Relaxed crystal structures

C7N2S2F5 (C2/c), relaxed in r2SCAN+D4:
{"group": "C2/c", "cell": {"a": 17.772, "b": 10.594, "c": 10.942, "beta": 124.43}, "sites": [["C", "8f", 0.0932, 0.1579, 0.4166], ["C", "8f", 0.0987, 0.0275, 0.4146], ["C", "8f", 0.1153, 0.3739, 0.3456], ["C", "8f", 0.127, 0.2356, 0.3545], ["C", "8f", 0.1407, 0.0289, 0.8541], ["C", "8f", 0.17, 0.1752, 0.2958], ["C", "8f", 0.1768, 0.0451, 0.295], ["N", "8f", 0.1041, 0.433, 0.2288], ["N", "8f", 0.1175, 0.4345, 0.4544], ["S", "8f", 0.0963, 0.4146, 0.7316], ["S", "8f", 0.1068, 0.4131, 0.934], ["F", "8f", 0.0503, 0.2059, 0.4736], ["F", "8f", 0.0611, 0.0448, 0.9661], ["F", "8f", 0.1457, 0.154, 0.8518], ["F", "8f", 0.2081, 0.2406, 0.2409], ["F", "8f", 0.2178, 0.0094, 0.7383]]}

C2N4S2 (C2/m), relaxed in r2SCAN+D4:
{"group": "C2/m", "cell": {"a": 10.525, "b": 7.405, "c": 4.82, "beta": 139.79}, "sites": [["C", "4g", 0, 0.0975, 0], ["N", "8j", 0.126, 0.1705, 0.0285], ["S", "4i", 0.2306, 0, 0.0529]]}

C2N4S2 (C2/m), relaxed in r2SCAN:
{"group": "C2/m", "cell": {"a": 10.585, "b": 7.558, "c": 4.95, "beta": 138.76}, "sites": [["C", "4g", 0, 0.0956, 0], ["N", "8j", 0.1235, 0.1673, 0.0225], ["S", "4i", 0.2257, 0, 0.0415]]}

C3H3S2I (Cmcm), relaxed in r2SCAN+D4:
{"group": "Cmcm", "cell": {"a": 7.561, "b": 9.881, "c": 8.914}, "sites": [["S", "8f", 0, 0.1653, 0.1341], ["C", "8f", 0, 0.3347, 0.1195], ["C", "4c", 0, 0.4096, 0.25], ["H", "8f", 0, 0.3742, 0.0064], ["H", "4c", 0, 0.5195, 0.25], ["I", "4c", 0, 0.8205, 0.25]]}

C3H3S2Br (Cmcm), relaxed in r2SCAN+D4:
{"group": "Cmcm", "cell": {"a": 7.111, "b": 9.447, "c": 8.575}, "sites": [["S", "8f", 0, 0.1543, 0.1301], ["C", "8f", 0, 0.3314, 0.1145], ["C", "4c", 0, 0.4099, 0.25], ["H", "8f", 0, 0.3715, -0.0035], ["H", "4c", 0, 0.5249, 0.25], ["Br", "4c", 0, 0.8168, 0.25]]}

C6O2N4S2 (P-1), relaxed in r2SCAN+D4:
{"group": "P-1", "cell": {"a": 7.65, "b": 8.386, "c": 4.555, "alpha": 49.91, "beta": 98.47, "gamma": 73.82}, "sites": [["O", "2i", -0.3408, 0.2544, -0.0452], ["C", "2i", -0.1936, 0.147, -0.038], ["C", "2i", -0.0071, 0.1677, 0.0084], ["C", "2i", 0.1738, 0.0279, 0.0548], ["N", "2i", 0.0073, 0.3181, 0.0193], ["N", "2i", 0.3215, 0.0744, 0.1021], ["S", "2i", 0.2355, 0.2802, 0.0856]]}
